Relaxed structures: amorphous Hf62La22Y16 oxide

A learned potential made each cell by melting and quenching, and DFT then relaxed it at 0 K.

A cell of the glass, with its volume free (Hf22La8O65Y6), relaxed in r2SCAN+rVV10:
101
Lattice="11.1164 0 0 0 11.1164 0 0 0 11.1164" pbc="T T T"
Hf 1.934 7.648 0.004
O 9.803 4.297 0.119
La 9.34 8.318 0.133
O 7.162 3.44 0.187
O 0.126 6.537 0.192
O 3.43 2.563 0.274
O 2.477 9.827 0.362
O 2.966 5.936 0.544
O 0.281 1.091 0.633
O 7.555 6.395 1.087
La 5.295 7.182 1.089
O 0.039 9.568 1.214
O 1.188 4.001 1.283
O 4.993 9.611 1.398
O 5.807 1.288 1.502
Hf 1.898 2.111 1.565
O 8.799 1.366 1.676
Hf 10.653 5.22 1.716
O 8.565 9.845 1.679
Hf 10.195 0.006 2.14
O 2.408 8.019 2.099
O 9.89 7.148 2.18
O 3.045 0.584 2.301
Y 7.615 3.103 2.375
Hf 2.64 5.14 2.469
Y 6.798 10.705 2.516
O 4.483 6.023 2.763
Hf 3.288 9.8 2.832
O 5.644 3.733 2.874
O 9.084 4.712 2.852
O 2.816 3.189 3.136
O 0.906 5.767 3.138
Hf 8.159 6.638 3.083
O 0.358 1.419 3.161
O 6.62 8.046 3.313
Y 4.64 1.795 3.541
La 0.461 8.025 3.648
O 6.994 1.549 3.914
O 10.296 10.153 3.978
O 4.904 10.523 3.958
Hf 5.323 5.09 4.307
O 1.772 10.106 4.258
O 3.095 5.34 4.633
O 7.278 5.491 4.558
O 9.284 7.567 4.652
O 3.703 8.528 4.726
O 7.398 10.275 4.745
Hf 0.623 0.621 4.946
Hf 5.811 8.779 5.078
O 2.733 1.193 5.206
O 4.817 3.409 5.336
Hf 8.988 9.352 5.506
Y 2.603 3.374 5.557
Hf 7.693 1.109 5.702
O 5.27 6.837 5.717
O 1.125 7.082 5.789
O 9.731 0.476 5.855
Hf 3.153 6.877 5.924
O 0.616 2.535 6.11
Y 3.142 10.285 6.167
O 8.092 2.996 6.255
O 7.417 8.261 6.39
La 8.367 6.239 6.636
O 6.031 1.128 6.803
O 5.17 9.701 6.95
O 0.991 11.09 7.014
Y 9.988 3.444 7.137
O 10.298 8.873 7.093
O 2.642 8.38 7.368
O 8.138 10.676 7.448
La 5.796 3.403 7.454
O 3.646 5.703 7.517
O 10.569 5.802 7.562
O 3.06 2.835 7.694
Hf 0.771 7.612 7.748
Hf 10.132 10.813 7.881
Hf 1.381 1.876 8.105
O 6.823 5.495 8.082
O 10.344 1.647 8.327
La 5.265 7.404 8.326
Hf 6.315 10.944 8.388
O 8.892 4.032 8.931
O 0.705 3.624 9.04
O 1.413 6.345 9.235
O 1.886 0.595 9.472
O 7.058 1.351 9.545
O 4.696 0.523 9.647
O 5.192 3.68 9.581
La 3.007 4.523 9.647
Hf 10.652 5.311 9.628
O 0.711 8.745 9.62
O 8.947 6.568 9.686
O 6.072 9.356 9.674
O 9.927 10.607 9.872
Hf 7.47 5.192 10.177
O 5.758 6.212 10.243
O 3.737 8.086 10.172
La 9.166 2.074 10.463
Hf 0.794 10.558 10.628
Hf 4.321 9.965 10.674
Hf 5.454 2.136 10.826

A cell of the glass, with its volume free (Hf22La8O65Y6), relaxed in r2SCAN+rVV10:
101
Lattice="11.1899 0 0 0 11.1899 0 0 0 11.1899" pbc="T T T"
Hf 7.008 6.573 0.02
O 11.134 7.698 0.083
O 5.924 1.781 0.246
O 10.006 2.035 0.247
Hf 1.678 6.489 0.165
Y 8.124 3.382 0.396
O 2.716 4.849 0.677
O 2.313 1.647 0.789
O 8.354 8.273 0.837
O 5.213 6.814 1.058
O 6.404 4.516 1.2
O 2.538 7.965 1.334
O 0.231 10.472 1.301
La 0.874 3.41 1.454
Y 9.863 6.311 1.559
Hf 4.413 8.681 1.606
O 7.245 10.493 1.571
O 4.486 10.733 1.735
Y 9.59 0.349 1.821
O 9.682 4.124 1.871
Hf 6.046 0.875 2.025
O 0.837 6.006 2.105
O 7.942 1.957 2.296
O 7.616 6.574 2.255
La 2.225 11.107 2.382
Hf 5.769 5.674 2.761
Hf 7.698 8.683 2.751
O 10.748 1.793 3.129
O 5.76 8.488 3.07
O 3.802 6.232 3.321
Hf 1.834 7.38 3.282
O 9.151 10.007 3.395
Hf 9.226 3.136 3.635
O 3.123 8.954 3.57
O 0.013 8.04 3.687
O 5.012 3.974 3.752
O 5.525 1.179 3.955
O 1.649 3.862 4.031
O 9.283 5.195 4.151
O 2.517 0.633 4.468
O 8.129 8.045 4.604
Hf 3.299 4.732 4.679
O 6.321 6.119 4.656
O 7.694 2.911 4.943
Hf 9.979 8.985 4.969
La 4.652 7.866 5.136
Hf 5.767 2.682 5.238
O 2.051 6.521 5.174
La 0.872 1.793 5.428
O 10.18 3.062 5.472
Hf 8.155 6.212 5.501
La 0.024 5.311 5.569
O 0.12 10.388 5.767
O 3.799 3.075 5.863
O 9.983 7.248 6.084
O 5.604 9.639 6.087
La 3.853 11.097 6.204
O 4.094 5.856 6.374
O 6.388 4.053 6.949
O 8.973 9.512 6.854
O 5.804 1.399 6.992
O 1.411 3.843 7.008
Y 8.54 3.019 7.098
O 9.19 5.085 7.069
O 7.23 6.869 7.223
O 2.848 8.701 7.41
O 2.362 1.234 7.487
O 9.528 0.944 7.584
Y 6.954 9.041 7.582
Hf 10.566 10.444 7.577
Hf 2.655 6.726 7.715
Hf 3.151 3.117 7.772
Hf 5.664 5.667 7.889
O 0.733 6.115 8.005
O 4.957 7.626 8.308
O 3.711 4.956 8.621
La 9.583 6.902 8.636
O 10.759 8.887 8.841
O 10.091 3.155 8.86
Hf 0.494 4.226 8.921
O 4.341 10.875 8.851
Hf 5.952 1.168 8.974
O 7.034 10.65 9.116
O 4.312 2.298 9.269
O 0.231 0.225 9.37
O 7.72 2.163 9.404
Hf 3.827 8.987 9.368
O 1.875 3.03 9.538
Hf 9.636 1.293 9.648
O 2.665 7.228 9.722
O 7.581 7.99 9.681
O 6.184 5.341 9.794
Y 2.438 0.869 9.855
O 2.212 9.865 10.405
O 0.275 5.109 10.692
Hf 0.191 9.608 10.696
O 9.269 10.649 10.739
Hf 7.441 9.679 10.82
O 8.695 5.566 10.942
O 5.301 9.073 10.916
La 4.496 3.95 10.957

A cell of the glass, with its volume free (Hf23La8O67Y6), relaxed in r2SCAN+rVV10:
104
Lattice="11.1961 0 0 0 11.1961 0 0 0 11.1961" pbc="T T T"
O 3.65 0.5 0.02
O 1.824 3.217 0.011
O 10.773 4.46 0.171
O 0.844 0.561 0.341
O 9.351 1.834 0.532
La 5.92 10.637 0.503
Y 6.214 4.025 0.719
O 2.336 6.106 0.713
O 3.89 9.283 0.791
Hf 7.436 7.357 0.88
Hf 3.371 2.197 1.018
La 10.834 7.777 1.39
Hf 2.21 10.404 1.405
Hf 1.261 4.608 1.453
Hf 9.39 4.005 1.768
Y 9.488 11.092 1.841
O 8.75 8.692 1.889
O 11.165 2.825 2.04
O 8.143 5.814 2.04
O 6.161 8.407 2.018
O 5.042 2.521 2.123
La 3.998 7.405 2.333
O 7.273 0.132 2.406
O 2.549 3.486 2.449
O 10.986 5.534 2.389
O 0.302 10.181 2.366
O 2.735 0.819 2.502
O 7.542 3.267 2.467
O 5.541 5.404 2.722
O 2.582 9.221 3.084
Hf 6.447 1.725 3.481
Y 1.142 1.844 3.728
O 11.172 7.735 3.698
Y 7.429 9.006 3.746
Hf 7.273 5.076 3.805
Y 3.975 4.242 3.891
O 9.305 4.334 3.892
O 2.844 6.171 4.003
O 9.53 10.142 3.992
O 5.089 0.479 4.242
Hf 0.302 9.521 4.345
Hf 3.737 10.294 4.445
O 10.296 1.52 4.497
O 7.715 6.92 4.644
O 4.889 8.651 4.595
O 5.968 3.542 4.714
O 1.765 11.039 4.73
La 0.432 5.724 4.772
O 2.014 3.438 4.89
O 7.787 1.561 4.972
Hf 9.187 3.04 5.424
Hf 9.146 0.082 5.656
O 7.603 10.022 5.694
O 7.837 4.52 6.04
O 4.069 4.729 6.052
O 1.392 8.56 6.136
O 10.83 3.773 6.306
La 3.693 7.112 6.326
O 10.877 10.448 6.254
O 10.195 6.754 6.528
O 3.617 10.232 6.48
Hf 8.195 6.526 6.599
O 1.494 1.575 6.843
Hf 2.482 3.61 6.796
O 6.103 6.22 6.798
Hf 1.658 10.747 6.787
O 1.76 5.656 6.863
Hf 5.802 4.143 6.954
O 9.301 1.668 7.092
La 6.041 10.016 7.295
O 4.161 2.726 7.593
Hf 11.093 2.441 7.8
Hf 0.521 7.378 7.805
O 7.711 8.048 7.918
O 6.619 2.703 8.279
O 4.995 8.15 8.324
O 7.977 5.58 8.546
O 1.459 3.517 8.57
O 2.384 7.467 8.64
O 4.858 5.199 8.662
O 7.994 10.762 8.703
O 10.625 8.867 8.799
O 1.753 10.511 8.755
Hf 6.195 6.671 8.977
O 5.019 11.143 9.036
O 0.056 6.05 9.218
O 10.793 1.035 9.329
Hf 5.027 1.928 9.312
O 9.94 3.317 9.265
Y 8.313 1.681 9.425
Hf 8.648 9.044 9.463
La 2.596 5.257 9.666
La 3.448 9.278 9.679
Hf 9.499 5.25 9.858
Hf 0.207 10.409 10.048
O 6.9 8.724 10.509
O 6.509 1.593 10.73
O 4.393 3.294 10.732
O 9.081 7.163 10.74
Hf 11.136 2.333 10.982
O 6.058 6.193 11.002
O 9.599 10.128 10.987
O 8.246 4.267 11.171
O 1.289 9.133 11.192

A cell of the glass, with its volume free (Hf23La8O67Y6), relaxed in r2SCAN+rVV10:
104
Lattice="11.1107 0 0 0 11.1107 0 0 0 11.1107" pbc="T T T"
O 10.783 4.732 0.003
O 6.623 0.034 0.186
O 3.676 0.472 0.239
O 5.208 6.906 0.183
Y 5.302 9.172 0.281
Hf 1.665 4.732 0.407
O 5.727 2.662 0.765
O 0.812 8.636 0.754
O 2.151 2.704 0.998
O 7.445 8.786 1.027
La 8.417 1.626 1.07
Hf 2.51 10.071 1.181
O 0.82 0.118 1.284
O 2.67 6.369 1.52
Hf 10.387 9.903 1.502
O 8.343 3.851 1.691
Hf 8.2 6.958 1.682
Hf 4.845 1.267 1.923
O 10.653 2.44 1.896
O 6.573 5.814 2.023
Hf 4.583 6.369 2.181
O 4.764 10.127 2.188
O 0.606 5.262 2.272
O 10.062 8.059 2.337
Hf 1.03 7.264 2.486
Hf 1.265 1.719 2.642
O 6.704 1.072 2.676
O 9.11 10.84 2.738
O 2.911 0.425 2.796
Hf 10.062 4.133 2.83
O 2.255 8.923 2.892
O 4.477 4.666 3.11
Y 6.925 10.056 3.15
O 9.128 5.906 3.27
La 6.732 3.697 3.363
O 4.876 7.66 3.634
O 7.572 7.946 3.591
O 4.79 2.227 3.851
O 8.856 2.481 4.039
O 2.055 2.934 4.004
O 0.315 0.758 4.168
Hf 3.557 10.026 4.186
O 0.398 7.326 4.408
Hf 9.364 7.616 4.625
Hf 9.397 0.589 4.712
O 2.556 5.932 4.736
O 5.416 10.351 4.736
Hf 3.494 4.058 4.77
O 10.782 4.091 4.766
Hf 6.291 7.028 5.074
O 9.957 9.52 5.208
O 7.162 5.169 5.275
O 7.578 0.046 5.414
O 3.335 0.444 5.582
Hf 5.43 1.205 5.612
Hf 0.782 5.56 5.666
O 4.795 5.601 5.773
O 2.831 8.915 5.759
La 1.294 1.776 6.039
O 7.848 7.846 6.068
O 6.79 2.691 6.215
O 10.012 6.411 6.167
La 8.998 3.699 6.259
Y 0.662 8.784 6.285
O 4.305 3.018 6.37
O 10.024 1.422 6.498
O 1.971 4.084 6.527
O 5.284 8.077 6.509
Hf 3.48 7.056 6.575
Hf 5.941 4.373 7.035
O 1.498 6.832 7.033
Y 6.86 9.621 7.119
O 1.138 10.77 7.141
O 5.309 0.211 7.385
Y 3.248 10.472 7.706
O 10.312 4.388 8.054
O 7.439 5.175 8.091
O 4.15 5.867 8.18
La 9.229 6.688 8.435
La 10.198 10.962 8.421
Y 3.188 3.784 8.454
O 3.019 8.312 8.502
O 11.041 8.597 8.465
O 8.471 8.869 8.548
O 7.835 0.223 8.84
O 3.094 1.504 8.77
O 5.446 3.494 8.832
O 5.906 9.374 9.347
La 5.77 1.289 9.482
Hf 10.381 3.429 9.748
O 11.008 1.476 9.841
O 1.459 3.434 9.751
Hf 1.378 8.492 9.789
Hf 3.684 6.692 9.985
O 1.68 10.494 9.962
O 8.437 2.96 10.139
O 1.644 6.494 10.17
Hf 7.775 9.785 10.162
Hf 1.893 1.437 10.399
O 3.573 4.788 10.573
La 6.771 4.618 10.667
O 8.364 6.439 10.87
O 9.582 10.372 10.928
O 3.253 8.614 11.061

A cell of the glass, with its volume free (Hf23La8O67Y6), relaxed in r2SCAN+rVV10:
104
Lattice="11.2065 0 0 0 11.2065 0 0 0 11.2065" pbc="T T T"
O 8.316 5.822 0.009
Y 1.559 7.106 0.207
O 2.03 10.941 0.542
O 10.618 0.622 0.686
Hf 4.092 10.093 0.813
O 3.21 2.184 0.875
O 10.945 8.406 0.859
O 2.049 5.114 1.091
Hf 6.58 6.72 1.116
O 8.067 8.239 1.091
Hf 9.074 4.323 1.333
Hf 1.258 1.784 1.38
Hf 3.799 4.064 1.421
O 10.484 5.778 1.686
O 6.008 11.076 1.685
O 4.714 5.914 1.796
O 7.654 2.407 1.882
O 10.856 3.112 1.937
O 5.183 8.487 1.863
O 7.269 5.043 2.099
O 2.299 8.255 2.112
O 3.513 10.763 2.634
Hf 0.793 4.784 2.708
Hf 6.816 9.527 2.652
La 9.457 1.133 2.764
O 1.939 3.088 2.909
O 0.743 0.458 2.971
Hf 3.819 7.282 3.041
La 9.836 7.816 3.041
O 4.937 3.428 3.089
O 7.124 7.547 3.311
O 8.649 10.143 3.326
Hf 6.975 3.56 3.465
O 9.036 3.787 3.527
Hf 1.886 9.912 3.53
O 2.507 5.742 3.656
La 4.689 1.022 3.849
O 11.035 5.797 4.234
O 0.304 8.865 4.217
O 3.219 8.62 4.535
O 6.105 10.058 4.481
Y 1.115 1.804 4.669
O 6.908 1.874 4.716
O 4.835 6.506 4.755
O 3.107 2.495 5.122
O 7.207 4.853 5.078
Hf 6.77 6.798 5.092
O 9.914 0.856 5.226
Y 3.767 4.582 5.206
O 8.937 6.919 5.152
O 2.39 11.078 5.154
Hf 9.488 4.824 5.253
O 10.974 3.455 5.46
Y 8.106 10.682 5.499
La 1.44 7.132 5.599
O 4.903 0.841 6.277
Y 4.09 9.845 6.324
O 8.403 3.14 6.724
O 2.322 5.202 6.678
O 7.102 7.839 6.743
Hf 6.554 2.157 6.785
Hf 10.187 2.15 6.847
O 1.089 1.656 6.909
O 4.865 3.409 6.869
Hf 3.203 1.792 7.012
Hf 9.278 7.535 7.105
O 2.359 8.764 7.133
O 9.167 9.615 7.068
O 9.762 5.494 7.19
O 11.179 7.876 7.187
O 7.32 0.412 7.332
La 0.566 10.24 7.529
O 3.045 0.051 8.012
O 4.738 8.431 7.955
O 9.875 0.724 8.212
O 6.133 5.553 8.304
O 10.458 3.227 8.605
O 3.132 2.963 8.732
La 1.08 4.743 8.655
Hf 6.38 7.654 8.788
O 6.441 2.814 8.862
Hf 4.926 4.119 8.92
Hf 8.362 10.554 8.855
La 8.416 4.614 8.97
O 8.479 7.167 8.952
Hf 3.027 8.139 8.972
O 6.878 9.462 9.428
O 0.615 0.253 9.542
O 2.678 6.261 9.481
O 1.263 8.874 9.712
O 9.78 9.434 9.902
Y 2.676 1.097 9.995
Hf 10.288 1.728 10.05
O 10.99 6.31 10.144
O 8.367 0.747 10.294
O 4.595 0.207 10.627
O 5.847 6.96 10.554
O 0.911 2.514 10.716
Hf 9.493 7.51 10.769
O 3.519 8.598 10.843
O 9.089 3.262 10.851
O 4.948 3.891 10.95
Hf 0.271 10.111 11.007
La 6.413 1.591 11.149

A cell of the glass, with its volume free (Hf22La8O65Y6), relaxed in r2SCAN+rVV10:
101
Lattice="11.2408 0 0 0 11.2408 0 0 0 11.2408" pbc="T T T"
O 0.505 1.02 0.269
O 7.658 5.872 0.318
O 4.857 8.625 0.254
O 9.004 0.553 0.419
Hf 6.648 7.708 0.41
O 5.127 5.998 0.746
La 1.061 5.436 0.823
O 7.107 9.694 0.807
Y 4.942 10.658 0.842
O 10.752 9.787 0.854
La 7.289 2.232 1.248
O 9.984 5.418 1.181
O 9.095 7.86 1.178
Y 2.232 2.077 1.268
O 2.652 7.247 1.306
Hf 10.47 0.379 1.818
O 0.615 3.434 1.818
O 5.76 0.885 2.121
Hf 8.457 5.962 2.416
O 6.728 7.276 2.36
O 7.012 4.402 2.48
O 3.58 4.42 2.637
Hf 10.473 8.61 2.599
O 9.36 1.893 2.714
O 0.577 7.06 2.738
O 3.323 10.028 2.668
Hf 5.353 5.595 2.899
O 0.672 1.1 3.113
Hf 2.478 8.06 3.1
O 9.57 10.346 3.174
O 3.176 1.696 3.342
Hf 10.862 3.05 3.505
O 9.718 4.704 3.647
O 0.982 9.491 3.586
O 4.317 7.234 3.814
O 9.353 7.402 3.792
Hf 2.157 11.146 3.975
Y 5.352 0.792 4.184
Hf 3.079 3.53 4.32
O 6.986 6.012 4.386
O 6.839 10.517 4.52
O 1.134 4.06 4.56
La 7.022 8.333 4.553
O 7.022 2.053 4.672
Y 8.634 0.514 4.796
Y 11.138 6.132 4.806
O 4.73 4.766 4.902
O 1.99 7.031 4.863
La 7.856 4.092 5.174
O 10.049 2.378 5.347
O 3.706 10.804 5.291
O 4.198 2.296 5.638
O 1.728 1.111 5.782
Hf 3.692 6.539 5.775
O 10.492 11.002 5.977
O 9.511 5.51 6.247
O 5.257 7.643 6.52
Hf 0.018 1.493 6.683
O 3.145 4.723 6.738
O 8.65 8.732 6.715
Hf 3.451 0.764 6.922
Hf 4.917 3.673 6.962
O 8.205 0.477 7.099
O 6.604 4.598 7.298
O 2.823 7.545 7.371
O 0.607 6.016 7.611
Hf 9.723 10.163 7.62
La 7.339 7.294 7.85
O 5.239 1.54 7.873
O 11.176 3.181 7.863
Hf 10.261 4.953 7.971
O 6.087 9.633 8.102
O 3.37 10.441 8.13
Hf 4.298 8.634 8.203
O 2.482 1.754 8.429
O 0.137 9.158 8.381
Hf 6.812 0.132 8.522
O 10.933 0.589 8.502
Y 2.063 4.099 8.755
Hf 1.241 7.514 8.837
O 4.367 3.821 8.867
O 8.672 5.699 8.97
O 8.55 10.529 9.329
O 5.305 7.141 9.39
O 2.78 8.579 9.772
La 1.537 10.829 9.781
Hf 4.277 1.985 9.946
O 2.333 5.977 9.914
La 6.452 4.593 9.977
O 10.88 4.685 9.999
La 10.212 2.287 10.147
O 8.138 8.031 10.099
O 5.826 0.538 10.264
O 8.097 2.962 10.278
O 0 7.337 10.44
O 2.518 3.219 10.725
Hf 9.5 6.395 10.731
Hf 3.771 7.039 10.926
O 3.28 0.588 11.132
O 5.363 3.002 11.219
Hf 8.848 9.744 11.177
